Relaxed point defects in In2TeO6 (P321)

Each is one defect in a periodic cell, named by the atoms that it adds and removes. Nearby atoms may have rearranged, and its site needn't be the most stable one. Unless it was free, the lattice is the bulk crystal's, which may come from another functional.

One O vacancy (In18O53Te9, charge +2), loosely relaxed in r2SCAN+rVV10:
80
Lattice="8.9034 0 -4.8228 -4.4517 7.7105 -4.8228 4.4517 7.7105 4.8228" pbc="T T T"
In 1.873 7.701 -7.304
In 5.717 9.812 -7.311
In 5.795 5.422 -7.143
O 4.342 4.141 -6.201
O 0.268 6.689 -6.175
O 1.436 9.527 -6.209
O 7.453 4.528 -6.065
O 7.489 9.542 -6.139
O 5.883 7.165 -5.962
O 3.161 6.82 -5.919
O 4.355 9.409 -5.814
In -1.09 7.651 -4.871
In 7.723 7.82 -4.879
In 7.243 2.819 -4.826
In 2.774 4.867 -4.836
Te 4.435 7.738 -4.834
In 2.749 10.56 -4.819
In 7.527 12.575 -4.603
O -2.902 8.387 -3.886
O 4.29 6.117 -3.831
O 3.12 8.637 -3.776
O 7.756 0.979 -3.694
O 5.879 8.333 -3.734
O 8.862 13.912 -3.685
O 7.428 6.052 -3.566
O 1.197 11.274 -3.553
O 4.41 11.261 -3.551
O 2.999 3.178 -3.532
O 5.741 3.56 -3.514
O 9.119 8.629 -3.481
O 0.152 8.715 -3.482
O 7.431 10.79 -3.546
O 5.918 13.538 -3.526
O 1.416 5.886 -3.443
O -1.334 5.996 -3.431
O 8.865 3.564 -3.348
Te 4.471 2.548 -2.466
Te 8.721 5.264 -2.521
In 1.321 13.168 -2.466
In 1.324 2.27 -2.422
Te 0.012 5.144 -2.359
In 5.628 5.474 -2.397
In 1.819 7.741 -2.387
In 10.806 7.688 -2.381
In 5.736 9.94 -2.409
Te 8.907 10.233 -2.423
Te -0.044 10.315 -2.44
Te 4.474 12.826 -2.426
O 3.14 1.663 -1.402
O 7.556 9.384 -1.355
O -0.113 11.93 -1.375
O 2.99 12.229 -1.355
O 4.391 4.116 -1.336
O 1.253 4.153 -1.266
O 7.436 4.572 -1.313
O 9.129 6.641 -1.284
O 10.327 9.519 -1.349
O 1.358 9.587 -1.342
O 5.721 11.852 -1.337
O 0.222 6.716 -1.243
O -0.171 1.565 -1.106
O 3.169 6.763 -1.094
O 4.264 9.291 -1.074
O 1.463 14.729 -1.101
O 12.03 6.764 -0.951
O 5.892 7.031 -1.042
Te 0.058 0.007 -0.028
In 2.822 4.837 -0.022
Te 4.429 7.716 -0.001
In 7.729 7.72 0.02
In 2.799 10.593 0.005
O 3.114 8.635 1.039
O 4.238 6.149 1.092
O 5.878 8.366 1.065
O 9.175 8.705 1.237
O 7.59 5.994 1.321
O 1.217 11.253 1.295
O 2.891 3.224 1.367
O 4.375 11.267 1.375
O 1.449 5.772 1.486

One O vacancy (In18O53Te9, charge +1, atomic moments summing to 0.7 μB), loosely relaxed in r2SCAN+rVV10:
80
Lattice="8.9034 0 -4.8228 -4.4517 7.7105 -4.8228 4.4517 7.7105 4.8228" pbc="T T T"
In 1.855 7.706 -7.286
In 5.703 9.846 -7.316
In 5.789 5.437 -7.176
O 4.344 4.164 -6.209
O 0.256 6.691 -6.156
O 1.418 9.528 -6.197
O 7.445 4.542 -6.092
O 7.489 9.482 -6.148
O 3.16 6.822 -5.904
O 5.895 7.127 -5.93
O 4.358 9.385 -5.809
In -1.11 7.668 -4.867
In 7.254 2.838 -4.824
In 2.788 4.866 -4.83
Te 4.447 7.727 -4.82
In 7.74 7.734 -4.822
In 2.743 10.558 -4.813
In 7.447 12.585 -4.66
O -2.935 8.364 -3.858
O 4.313 6.108 -3.811
O 3.133 8.634 -3.764
O 7.709 0.944 -3.719
O 5.894 8.319 -3.719
O 8.829 13.886 -3.709
O 2.987 3.175 -3.534
O 5.723 3.551 -3.525
O 1.419 5.885 -3.454
O -1.332 5.999 -3.453
O 7.564 5.992 -3.457
O 0.161 8.712 -3.495
O 9.123 8.684 -3.512
O 7.42 10.826 -3.549
O 1.192 11.257 -3.533
O 4.406 11.262 -3.534
O 5.899 13.55 -3.511
O 8.841 3.506 -3.445
Te 4.461 2.564 -2.458
In 1.313 13.155 -2.458
In 1.316 2.268 -2.422
Te 0.01 5.144 -2.372
Te 8.871 5.155 -2.376
In 5.721 5.463 -2.407
In 1.821 7.736 -2.39
In 10.772 7.702 -2.4
In 5.743 9.948 -2.412
Te -0.055 10.294 -2.428
Te 8.905 10.261 -2.437
Te 4.464 12.83 -2.414
O 3.126 1.682 -1.385
O 4.378 4.142 -1.351
O 7.558 9.42 -1.36
O 10.334 9.556 -1.367
O -0.127 11.912 -1.368
O 1.254 4.155 -1.289
O 7.385 4.542 -1.265
O 0.219 6.718 -1.271
O 9.13 6.743 -1.274
O 1.364 9.579 -1.344
O 5.717 11.862 -1.326
O 2.983 12.226 -1.342
O -0.176 1.552 -1.113
O 3.171 6.779 -1.095
O 5.895 7.055 -1.059
O 4.27 9.3 -1.077
O 1.456 14.726 -1.096
O 12.033 6.76 -0.994
In 2.808 4.856 -0.016
Te 4.439 7.719 -0.009
In 7.737 7.725 0.002
In 2.795 10.581 0.006
O 3.13 8.637 1.041
O 4.275 6.145 1.069
O 5.887 8.378 1.055
O 7.583 6.002 1.342
O 9.151 8.711 1.26
O 1.221 11.271 1.282
O 2.896 3.218 1.366
O 1.46 5.85 1.394
O 4.371 11.267 1.364
Te 4.487 7.707 4.791

One Te vacancy (In18O54Te8, charge -6), loosely relaxed in r2SCAN+rVV10:
80
Lattice="8.9034 0 -4.8228 -4.4517 7.7105 -4.8228 4.4517 7.7105 4.8228" pbc="T T T"
In 5.666 5.839 -7.51
In 2.219 7.593 -7.507
In 5.466 9.698 -7.509
O 4.355 4.203 -6.179
O 7.537 9.377 -6.183
O 1.463 9.55 -6.179
O 7.382 4.533 -6.13
O 0.238 6.761 -6.132
O 5.739 11.836 -6.132
O 3.062 6.864 -5.697
O 5.881 6.931 -5.698
O 4.416 9.339 -5.695
In 7.326 2.797 -4.831
In 2.809 4.788 -4.811
In -1.237 7.68 -4.833
In 7.805 7.749 -4.81
In 2.743 10.595 -4.811
In 7.268 12.653 -4.831
Te 4.452 7.71 -4.706
O 4.275 6.116 -3.66
O 5.921 8.351 -3.658
O 3.16 8.66 -3.66
O 5.717 3.564 -3.555
O 8.97 3.712 -3.578
O -1.27 5.799 -3.576
O 0.229 8.687 -3.555
O 7.409 10.877 -3.555
O 5.652 13.622 -3.58
O 3.002 3.111 -3.491
O 9.161 8.755 -3.493
O 1.193 11.265 -3.492
O 7.834 1.371 -3.409
O 1.432 5.751 -3.427
O 7.66 6.075 -3.428
O -2.734 7.949 -3.419
O 4.264 11.304 -3.426
O 8.246 13.807 -3.408
Te 4.5 2.559 -2.43
Te -0.026 4.967 -2.385
Te 9.068 5.204 -2.386
In 5.852 5.419 -2.45
In 1.768 7.644 -2.449
In 5.737 10.067 -2.448
Te -0.036 10.245 -2.432
Te 8.891 10.33 -2.431
Te 4.314 12.959 -2.386
In 1.237 1.835 -2.128
In 11.149 7.864 -2.126
In 0.97 13.433 -2.125
O 4.444 4.189 -1.361
O 1.404 9.481 -1.361
O 7.509 9.464 -1.361
O 1.263 4.036 -1.282
O 7.525 4.551 -1.346
O 0.18 6.63 -1.345
O 9.23 6.786 -1.283
O 5.654 11.951 -1.347
O 2.865 12.311 -1.28
O 3.199 1.848 -1.236
O 3.164 6.742 -1.17
O 5.935 7.078 -1.169
O 4.256 9.309 -1.171
O 10.161 9.56 -1.24
O -0.003 11.728 -1.24
Te 4.452 7.71 -0.134
In 2.802 4.826 -0.004
In 7.775 7.722 -0.003
In 2.779 10.582 -0.003
O 4.411 6.096 0.876
O 5.872 8.486 0.871
O 3.073 8.554 0.874
O 2.921 3.152 1.333
O 1.503 5.993 1.326
O 7.414 6.012 1.325
O 9.163 8.664 1.335
O 4.438 11.124 1.326
O 1.269 11.315 1.333
O 3.384 6.363 3.421
O 6.161 7.458 3.41
O 3.823 9.306 3.421

One Te vacancy (In18O54Te8, charge -5, atomic moments summing to 0.9 μB), loosely relaxed in r2SCAN+rVV10:
80
Lattice="8.9034 0 -4.8228 -4.4517 7.7105 -4.8228 4.4517 7.7105 4.8228" pbc="T T T"
In 5.677 5.807 -7.501
In 2.171 7.612 -7.488
In 5.507 9.719 -7.496
O 4.346 4.227 -6.216
O 7.531 9.37 -6.204
O 1.485 9.55 -6.214
O 7.377 4.537 -6.135
O 0.246 6.761 -6.135
O 5.734 11.828 -6.135
O 3.072 6.852 -5.725
O 5.886 6.937 -5.718
O 4.4 9.335 -5.725
In 7.311 2.831 -4.829
In 2.81 4.791 -4.811
In -1.214 7.675 -4.831
In 7.802 7.749 -4.814
In 2.746 10.593 -4.81
In 7.247 12.627 -4.833
Te 4.453 7.71 -4.726
O 4.276 6.119 -3.673
O 5.918 8.355 -3.673
O 3.16 8.655 -3.676
O 5.713 3.574 -3.563
O 8.95 3.7 -3.562
O -1.262 5.808 -3.569
O 0.238 8.686 -3.562
O 7.402 10.876 -3.562
O 5.671 13.608 -3.566
O 7.842 1.333 -3.459
O 2.996 3.113 -3.493
O 9.161 8.752 -3.494
O 1.198 11.269 -3.495
O 8.268 13.841 -3.461
O 1.436 5.747 -3.421
O 7.659 6.076 -3.425
O -2.752 7.953 -3.446
O 4.266 11.301 -3.423
Te 4.5 2.561 -2.442
Te -0.02 4.975 -2.377
Te 9.052 5.2 -2.377
In 5.842 5.431 -2.445
In 1.779 7.647 -2.444
In 5.733 10.054 -2.442
Te -0.033 10.244 -2.443
Te 8.889 10.334 -2.446
Te 4.323 12.949 -2.377
In 1.246 1.863 -2.131
In 11.103 7.849 -2.137
In 1.005 13.413 -2.133
O 4.445 4.181 -1.362
O 1.399 9.486 -1.362
O 7.518 9.471 -1.362
O 3.209 1.825 -1.254
O 1.258 4.033 -1.268
O 7.515 4.558 -1.335
O 0.19 6.629 -1.334
O 9.228 6.781 -1.271
O 10.181 9.585 -1.264
O -0.029 11.741 -1.263
O 5.65 11.94 -1.334
O 2.869 12.311 -1.27
O 3.165 6.743 -1.154
O 5.93 7.081 -1.155
O 4.254 9.305 -1.157
Te 4.45 7.711 -0.114
In 2.808 4.827 -0.005
In 7.768 7.726 -0.003
In 2.779 10.577 -0.004
O 4.4 6.098 0.902
O 5.873 8.48 0.893
O 3.078 8.561 0.902
O 2.924 3.144 1.317
O 9.171 8.672 1.315
O 1.259 11.324 1.311
O 1.517 5.98 1.36
O 7.419 6.026 1.351
O 4.422 11.107 1.365
O 3.39 6.402 3.472
O 6.133 7.453 3.45
O 3.842 9.274 3.477

One In vacancy (In17O54Te9, charge -3), loosely relaxed in r2SCAN+rVV10:
80
Lattice="8.9034 0 -4.8228 -4.4517 7.7105 -4.8228 4.4517 7.7105 4.8228" pbc="T T T"
In 5.772 5.447 -7.193
In 1.865 7.702 -7.243
In 5.812 9.994 -7.225
O 4.341 4.164 -6.177
O 0.219 6.734 -6.154
O 7.578 9.413 -6.18
O 1.405 9.528 -6.215
O 7.443 4.55 -6.118
O 5.688 11.878 -6.074
O 3.163 6.791 -5.898
O 5.881 7.089 -5.912
O 4.309 9.294 -5.933
In 7.772 7.678 -4.873
In 7.277 2.881 -4.848
In 2.762 4.904 -4.789
In -1.109 7.725 -4.786
Te 4.44 7.726 -4.794
In 2.783 10.466 -4.776
In 7.295 12.556 -4.846
O 4.4 6.057 -3.854
O 7.597 0.931 -3.789
O -3.008 8.41 -3.781
O 5.96 8.36 -3.777
O 8.764 13.849 -3.753
O 3.245 8.649 -3.709
O 2.985 3.137 -3.58
O 0.224 8.753 -3.607
O 5.719 3.52 -3.527
O 1.385 5.842 -3.539
O 9.083 8.698 -3.494
O 7.41 10.887 -3.528
O 1.28 11.281 -3.544
O 4.375 11.281 -3.476
O 5.888 13.578 -3.48
O 8.82 3.545 -3.435
O -1.362 6.043 -3.439
O 7.546 5.992 -3.415
In 1.265 2.284 -2.483
Te 4.44 2.54 -2.472
Te 0.067 5.238 -2.383
In 5.722 5.436 -2.38
In 10.721 7.707 -2.42
In 5.713 9.944 -2.444
Te 0.084 10.203 -2.446
Te 8.877 10.288 -2.438
Te 4.463 12.86 -2.389
In 1.301 13.146 -2.415
Te 8.874 5.127 -2.336
O 3.086 1.659 -1.434
O 4.356 4.113 -1.379
O 7.539 9.426 -1.359
O 10.308 9.561 -1.36
O -0.085 11.878 -1.381
O 1.272 4.138 -1.31
O 7.407 4.497 -1.263
O 9.096 6.715 -1.262
O 1.425 9.612 -1.306
O 5.726 11.877 -1.334
O 2.999 12.278 -1.295
O 0.228 6.679 -1.214
O -0.143 1.584 -1.075
O 3.189 6.736 -1.094
O 5.908 7.045 -1.062
O 12.045 6.806 -1.049
O 4.379 9.354 -0.971
O 1.46 14.74 -1.041
Te 0.014 0.008 -0.005
In 2.786 4.888 -0.013
Te 4.385 7.683 -0.039
In 7.697 7.725 0.009
In 2.776 10.56 -0.018
O 4.28 6.132 1.112
O 5.853 8.325 1.076
O 3.131 8.632 1.075
O 3.003 3.207 1.319
O 9.132 8.685 1.255
O 1.225 11.269 1.312
O 1.399 5.848 1.419
O 7.569 6.013 1.359
O 4.305 11.28 1.383

One In vacancy (In17O54Te9, charge -2, atomic moments summing to 0.9 μB), loosely relaxed in r2SCAN+rVV10:
80
Lattice="8.9034 0 -4.8228 -4.4517 7.7105 -4.8228 4.4517 7.7105 4.8228" pbc="T T T"
In 5.764 5.458 -7.197
In 1.862 7.705 -7.235
In 5.79 9.979 -7.225
O 4.358 4.163 -6.179
O 7.574 9.412 -6.187
O 1.398 9.529 -6.199
O 7.456 4.563 -6.112
O 0.22 6.725 -6.139
O 5.703 11.872 -6.092
O 3.16 6.785 -5.893
O 5.881 7.09 -5.902
O 4.301 9.288 -5.927
In 7.754 7.694 -4.85
In 7.271 2.872 -4.838
In 2.784 4.891 -4.799
In -1.13 7.709 -4.81
Te 4.428 7.724 -4.785
In 2.794 10.476 -4.783
In 7.276 12.565 -4.831
O 7.6 0.928 -3.782
O 4.39 6.058 -3.843
O -3.003 8.403 -3.784
O 5.944 8.364 -3.767
O 8.76 13.848 -3.753
O 3.216 8.644 -3.712
O 2.981 3.141 -3.568
O 0.21 8.752 -3.595
O 5.719 3.522 -3.524
O 1.381 5.861 -3.538
O 9.097 8.703 -3.509
O 7.419 10.886 -3.53
O 1.28 11.265 -3.528
O 4.38 11.276 -3.471
O 5.882 13.581 -3.471
O 8.827 3.544 -3.447
O -1.355 6.042 -3.438
O 7.554 5.99 -3.43
In 1.273 2.269 -2.474
Te 4.442 2.545 -2.465
Te 0.054 5.217 -2.391
In 5.731 5.437 -2.383
In 10.728 7.705 -2.422
In 5.727 9.95 -2.432
Te 0.06 10.227 -2.44
Te 8.89 10.288 -2.443
Te 4.461 12.854 -2.383
In 1.304 13.156 -2.423
Te 8.884 5.127 -2.347
O 3.089 1.667 -1.415
O 4.359 4.121 -1.374
O 7.554 9.425 -1.363
O 10.32 9.562 -1.367
O -0.088 11.872 -1.377
O 1.273 4.149 -1.322
O 7.416 4.501 -1.271
O 9.105 6.714 -1.272
O 1.399 9.59 -1.302
O 5.725 11.879 -1.319
O 2.989 12.271 -1.293
O 0.227 6.684 -1.225
O -0.145 1.586 -1.073
O 3.171 6.761 -1.097
O 12.05 6.797 -1.055
O 5.906 7.049 -1.067
O 4.373 9.358 -0.976
O 1.453 14.737 -1.045
Te 0.009 0.006 -0.006
In 2.788 4.902 -0.029
Te 4.39 7.689 -0.042
In 7.707 7.721 0.005
In 2.786 10.557 -0.017
O 4.281 6.126 1.099
O 5.857 8.322 1.075
O 3.136 8.637 1.073
O 3.008 3.194 1.305
O 9.129 8.686 1.267
O 1.241 11.273 1.305
O 1.404 5.849 1.401
O 7.571 6.011 1.362
O 4.319 11.283 1.378

One interstitial O atom (In18O55Te9, charge -2), loosely relaxed in r2SCAN+rVV10:
82
Lattice="8.9034 0 -4.8228 -4.4517 7.7105 -4.8228 4.4517 7.7105 4.8228" pbc="T T T"
Te 4.417 7.713 -9.596
O 3.764 8.933 -8.058
In 1.985 7.744 -7.447
In 5.655 9.885 -7.301
In 5.769 5.477 -7.211
O 4.311 4.213 -6.238
O 7.537 9.341 -6.216
O 1.475 9.548 -6.217
O 7.428 4.501 -6.064
O 0.287 6.74 -6.127
O 5.728 11.864 -6.129
O 3.145 6.869 -5.86
O 5.899 7.048 -5.826
O 4.473 9.425 -5.606
In 7.272 12.578 -4.859
In 2.792 4.874 -4.829
In -1.114 7.667 -4.829
Te 4.457 7.727 -4.762
In 7.778 7.738 -4.778
In 2.789 10.575 -4.783
In 7.287 2.746 -4.725
O 4.284 6.106 -3.741
O -2.861 8.249 -3.744
O 3.153 8.621 -3.686
O 8.698 13.843 -3.698
O 5.914 8.279 -3.636
O 7.399 10.85 -3.561
O 2.996 3.19 -3.502
O 5.723 3.551 -3.533
O 8.924 3.684 -3.547
O 0.255 8.679 -3.541
O 9.159 8.694 -3.477
O 1.255 11.238 -3.467
O 1.397 5.827 -3.436
O -1.317 5.951 -3.425
O 7.593 6.048 -3.423
O 4.324 11.253 -3.383
O 5.876 13.495 -3.419
Te 8.89 10.3 -2.473
In 1.349 2.231 -2.374
Te 4.477 2.582 -2.419
Te 8.951 5.169 -2.374
In 5.785 5.467 -2.402
In 1.829 7.662 -2.394
In 5.746 9.967 -2.395
Te -0.009 10.223 -2.428
Te -0.011 5.091 -2.324
Te 4.431 12.864 -2.329
In 1.202 13.194 -2.273
In 10.874 7.711 -2.126
O 10.34 9.707 -1.42
O 3.157 1.74 -1.322
O 1.298 4.152 -1.276
O 4.412 4.171 -1.34
O 7.458 4.519 -1.318
O 0.218 6.679 -1.256
O 7.575 9.439 -1.343
O 1.408 9.482 -1.331
O -0.042 11.728 -1.277
O 9.124 6.705 -1.233
O 5.679 11.852 -1.24
O 2.961 12.27 -1.222
O 3.158 6.773 -1.053
O 5.913 7.097 -1.081
O -0.101 1.609 -1.007
O 4.289 9.294 -1.017
O 1.54 14.832 -1.04
Te 4.451 7.691 0.018
In 7.742 7.703 0.031
O 11.326 7.907 0.025
In 2.78 10.533 0.036
In 2.802 4.854 0.056
O 4.431 6.025 0.929
O 5.903 8.365 1.076
O 3.16 8.569 1.123
O 2.972 3.154 1.327
O 9.096 8.722 1.318
O 1.218 11.311 1.252
O 1.482 5.957 1.436
O 7.534 6.001 1.415
O 4.368 11.203 1.421
O 3.648 6.467 3.432

One interstitial O atom (In18O55Te9, charge -1, atomic moments summing to 0.9 μB), loosely relaxed in r2SCAN+rVV10:
82
Lattice="8.9034 0 -4.8228 -4.4517 7.7105 -4.8228 4.4517 7.7105 4.8228" pbc="T T T"
Te 4.421 7.705 -9.614
In 1.916 7.708 -7.345
In 5.706 9.93 -7.278
In 5.767 5.473 -7.216
O 4.334 4.204 -6.216
O 7.551 9.367 -6.205
O 1.456 9.542 -6.19
O 7.431 4.542 -6.076
O 0.269 6.725 -6.111
O 5.735 11.868 -6.121
O 3.161 6.842 -5.859
O 5.912 7.049 -5.841
O 4.436 9.386 -5.697
In 7.296 2.85 -4.757
In 2.805 4.867 -4.817
In -1.126 7.686 -4.819
Te 4.472 7.721 -4.775
In 7.78 7.735 -4.785
In 2.804 10.567 -4.791
In 7.272 12.557 -4.835
O 4.304 6.111 -3.743
O -2.936 8.304 -3.749
O 5.923 8.309 -3.669
O 3.164 8.622 -3.711
O 8.721 13.838 -3.726
O 2.996 3.183 -3.498
O 5.724 3.557 -3.516
O 8.921 3.656 -3.517
O 0.248 8.686 -3.53
O 9.166 8.696 -3.472
O 7.422 10.845 -3.541
O 1.273 11.241 -3.475
O 1.415 5.841 -3.435
O -1.318 5.984 -3.427
O 7.597 6.04 -3.419
O 4.338 11.236 -3.383
O 5.893 13.475 -3.388
O 8.025 1.206 -3.35
In 1.329 2.243 -2.379
Te 4.475 2.576 -2.417
Te 8.952 5.174 -2.361
In 5.785 5.462 -2.39
In 1.847 7.681 -2.392
In 5.763 9.96 -2.382
Te 0.004 10.242 -2.428
Te 8.909 10.3 -2.449
Te 0.003 5.118 -2.338
Te 4.445 12.837 -2.32
In 1.26 13.169 -2.318
In 10.829 7.735 -2.227
O 10.36 9.675 -1.388
O 3.141 1.718 -1.333
O 1.281 4.152 -1.271
O 4.406 4.163 -1.334
O 7.466 4.526 -1.303
O 0.231 6.697 -1.26
O 7.591 9.429 -1.336
O 1.414 9.5 -1.33
O -0.04 11.775 -1.297
O 9.148 6.714 -1.23
O 5.685 11.839 -1.22
O 2.969 12.263 -1.22
O 3.172 6.773 -1.053
O 5.927 7.085 -1.068
O -0.15 1.586 -1.025
O 4.302 9.287 -1.023
O 1.499 14.793 -1.025
In 2.806 4.857 0.042
Te 4.466 7.69 0.018
In 7.752 7.702 0.038
In 2.792 10.535 0.034
O 11.331 7.765 0.06
O 4.416 6.042 0.964
O 5.908 8.363 1.088
O 3.168 8.587 1.101
O 2.986 3.159 1.318
O 9.123 8.718 1.314
O 1.238 11.297 1.273
O 1.471 5.94 1.417
O 7.559 5.996 1.419
O 4.36 11.223 1.421
O 3.53 6.527 3.452

One interstitial Te atom (In18O54Te10, charge +6), loosely relaxed in r2SCAN+rVV10:
82
Lattice="8.9034 0 -4.8228 -4.4517 7.7105 -4.8228 4.4517 7.7105 4.8228" pbc="T T T"
In 5.583 9.913 -7.682
In 1.885 7.696 -7.339
In 5.762 5.492 -7.21
O 1.407 9.487 -6.265
O 7.405 4.545 -6.154
O 0.28 6.684 -6.175
O 3.229 6.776 -5.956
O 7.215 9.502 -5.928
O 5.821 11.748 -5.941
O 4.51 9.461 -5.789
O 5.893 7.031 -5.694
In 7.212 2.875 -4.856
In -1.071 7.649 -4.884
In 2.517 10.546 -4.856
In 7.409 12.852 -4.86
Te 4.37 7.648 -4.761
In 7.826 7.556 -4.82
In 2.805 4.913 -4.741
Te 5.89 10.301 -4.663
O 3.001 8.632 -3.909
O 8.803 13.913 -3.753
O -2.859 8.193 -3.743
O 5.81 8.664 -3.666
O 7.824 1.012 -3.635
O 2.957 3.132 -3.624
O 5.678 3.562 -3.557
O 4.224 6.195 -3.611
O 9.108 8.731 -3.586
O 7.273 11.002 -3.6
O 4.491 11.109 -3.606
O 1.373 5.92 -3.51
O -1.361 5.95 -3.526
O 1.161 11.256 -3.489
O 5.875 13.54 -3.513
O 8.735 3.643 -3.445
O 7.494 6.072 -3.35
O 0.052 8.708 -3.391
Te 4.427 2.514 -2.527
In 10.725 7.683 -2.451
In 1.296 2.245 -2.433
Te -0.02 5.109 -2.448
In 1.792 7.732 -2.377
Te -0.078 10.318 -2.405
Te 8.979 10.261 -2.439
Te 4.497 12.838 -2.393
In 1.331 13.137 -2.395
Te 8.823 5.184 -2.349
In 5.699 5.374 -2.336
O 3.117 1.626 -1.453
O 1.241 4.147 -1.364
O 4.36 4.054 -1.351
O 7.717 9.266 -1.418
O 10.402 9.555 -1.431
O 8.725 11.852 -1.436
O 3.05 12.09 -1.423
O 0.202 6.673 -1.324
O 1.229 9.533 -1.274
O -0.113 11.897 -1.339
O 5.779 11.913 -1.304
O 7.445 4.525 -1.218
O 9.2 6.648 -1.215
O 3.981 9.13 -1.207
In 5.838 9.892 -1.246
O 1.474 14.807 -1.172
O 12.084 6.946 -1.059
O 5.834 7.038 -1.083
O 3.022 6.697 -1.018
O -0.017 1.708 -0.925
In 2.763 4.791 -0.052
Te 0.096 0.048 -0.029
Te 4.332 7.613 -0.013
In 7.764 7.577 0.045
In 2.705 10.53 0.04
O 5.859 8.635 0.724
O 4.302 6.085 1.084
O 3.18 8.621 1.124
O 9.171 8.672 1.193
O 1.144 11.311 1.23
O 7.58 5.888 1.325
O 4.373 11.224 1.274
O 2.892 3.175 1.353
O 1.426 5.763 1.474

One interstitial Te atom (In18O54Te10, charge +4), loosely relaxed in r2SCAN+rVV10:
82
Lattice="8.9034 0 -4.8228 -4.4517 7.7105 -4.8228 4.4517 7.7105 4.8228" pbc="T T T"
In 1.853 7.745 -7.153
In 5.708 10.057 -7.156
In 5.643 5.436 -7.134
O 4.301 4.147 -6.174
O 7.426 4.635 -6.052
O 0.167 6.704 -6.051
O 5.712 11.857 -6.084
O 4.258 9.28 -5.896
O 3.139 6.809 -5.822
O 5.885 7.005 -5.804
In 7.24 2.88 -4.846
In 2.775 4.921 -4.797
Te 4.456 7.739 -4.778
In 7.752 7.671 -4.754
In 2.813 10.592 -4.844
In 7.163 12.591 -4.73
Te -1.267 7.973 -3.959
O 7.443 0.92 -3.835
O 5.942 8.409 -3.776
O 3.232 8.726 -3.691
O 8.67 13.849 -3.721
O 5.693 3.623 -3.569
O 4.238 6.212 -3.644
O 0.528 8.703 -3.557
O 9.153 8.73 -3.564
O -1.402 10.716 -3.559
O 7.413 10.842 -3.572
O 2.957 3.258 -3.541
O -3.229 8.315 -3.531
O 1.285 11.267 -3.487
O 8.796 3.548 -3.441
O -0.152 3.733 -3.412
O 1.393 5.927 -3.377
O 7.588 6.045 -3.396
O 4.374 11.276 -3.449
O 5.826 13.618 -3.393
O -1.372 6.209 -3.247
In 1.198 2.447 -2.476
Te 4.45 2.728 -2.465
In 10.758 7.718 -2.454
Te 8.898 10.302 -2.472
Te 8.918 5.133 -2.369
In 5.777 5.528 -2.395
In 5.734 9.948 -2.393
Te 0.109 10.255 -2.415
In 2.065 7.683 -2.32
Te 4.471 12.791 -2.317
In 1.213 13.032 -2.259
Te 0.057 5.214 -2.206
O -1.311 8.96 -1.838
O 3.042 1.942 -1.351
O 5.824 1.911 -1.391
O 7.564 9.429 -1.402
O 10.305 9.564 -1.372
O 4.401 4.258 -1.34
O 7.445 4.603 -1.252
O 9.239 6.683 -1.278
O 1.435 9.525 -1.28
O -0.195 11.737 -1.295
O 1.272 4.187 -1.195
O 0.3 6.795 -1.204
O 5.702 11.842 -1.24
O 2.96 12.236 -1.249
O 12.07 6.727 -1.121
O -0.066 1.597 -0.99
O 5.929 7.099 -1
O 4.34 9.296 -0.953
O 3.195 6.791 -0.88
O 1.415 14.688 -0.923
In 7.827 7.727 -0.241
Te 13.218 7.698 0.009
In 2.867 4.831 0.087
Te 4.512 7.718 0.119
In 2.811 10.566 0.076
O 4.377 6.134 1.169
O 6.012 8.408 1.182
O 3.296 8.704 1.219
O 1.258 11.324 1.313
O 1.451 5.825 1.383
O 7.525 6.054 1.449
O 8.943 8.682 1.403
In 7.445 7.74 2.724

One interstitial Te atom (In18O54Te10, charge +5, atomic moments summing to 0.9 μB), loosely relaxed in r2SCAN+rVV10:
82
Lattice="8.9034 0 -4.8228 -4.4517 7.7105 -4.8228 4.4517 7.7105 4.8228" pbc="T T T"
In 5.574 9.953 -7.742
In 1.87 7.675 -7.352
In 5.785 5.502 -7.22
O 4.347 4.184 -6.197
O 0.298 6.646 -6.154
O 1.418 9.462 -6.239
O 7.42 4.582 -6.129
O 5.764 11.854 -6.119
O 3.198 6.756 -5.968
O 7.288 9.468 -6.043
O 4.499 9.436 -5.835
O 5.902 7.056 -5.723
In 7.204 2.892 -4.857
In -1.065 7.643 -4.881
In 2.518 10.559 -4.86
In 2.776 4.839 -4.783
Te 4.358 7.629 -4.8
In 7.848 7.566 -4.829
In 7.408 12.821 -4.847
Te 5.905 10.349 -4.73
O 3.038 8.635 -3.9
O 8.8 13.903 -3.753
O 7.802 1.001 -3.651
O 4.227 6.169 -3.656
O -2.872 8.199 -3.748
O 5.822 8.661 -3.7
O 4.439 11.094 -3.564
O 2.978 3.152 -3.539
O 5.692 3.554 -3.518
O 8.708 3.669 -3.491
O 1.404 5.891 -3.498
O -1.336 5.967 -3.512
O 9.056 8.732 -3.519
O 7.351 10.965 -3.478
O 1.181 11.239 -3.457
O 5.88 13.489 -3.499
O 7.468 6.087 -3.366
O 0.106 8.702 -3.433
Te 4.445 2.518 -2.484
In 1.308 2.246 -2.438
Te 0.001 5.113 -2.428
Te 8.816 5.206 -2.366
In 1.823 7.732 -2.381
In 10.693 7.699 -2.425
Te -0.082 10.285 -2.404
Te 8.964 10.293 -2.402
Te 4.484 12.8 -2.371
In 1.325 13.121 -2.385
In 5.682 5.4 -2.33
In 5.793 9.733 -1.669
O 3.127 1.618 -1.424
O 10.401 9.57 -1.409
O 3.016 12.116 -1.379
O 1.248 4.143 -1.336
O 4.403 4.053 -1.297
O 0.231 6.687 -1.328
O 7.719 9.381 -1.266
O 1.23 9.518 -1.259
O 5.716 11.791 -1.292
O -0.14 11.879 -1.34
O 7.426 4.543 -1.232
O 9.147 6.692 -1.228
O 5.817 7.145 -1.151
O 3.954 9.151 -1.157
O 1.467 14.787 -1.157
O 12.069 6.925 -1.055
O 3.063 6.702 -1.024
O -0.018 1.7 -0.931
Te 0.084 0.04 -0.033
In 2.767 4.814 -0.04
Te 4.342 7.636 0.024
In 7.743 7.614 0.072
In 2.72 10.543 0.06
O 5.855 8.545 0.822
O 4.329 6.071 1.067
O 3.158 8.614 1.145
O 9.171 8.674 1.225
O 2.915 3.167 1.311
O 7.585 5.895 1.345
O 4.359 11.226 1.324
O 1.172 11.31 1.261
O 1.374 5.842 1.402
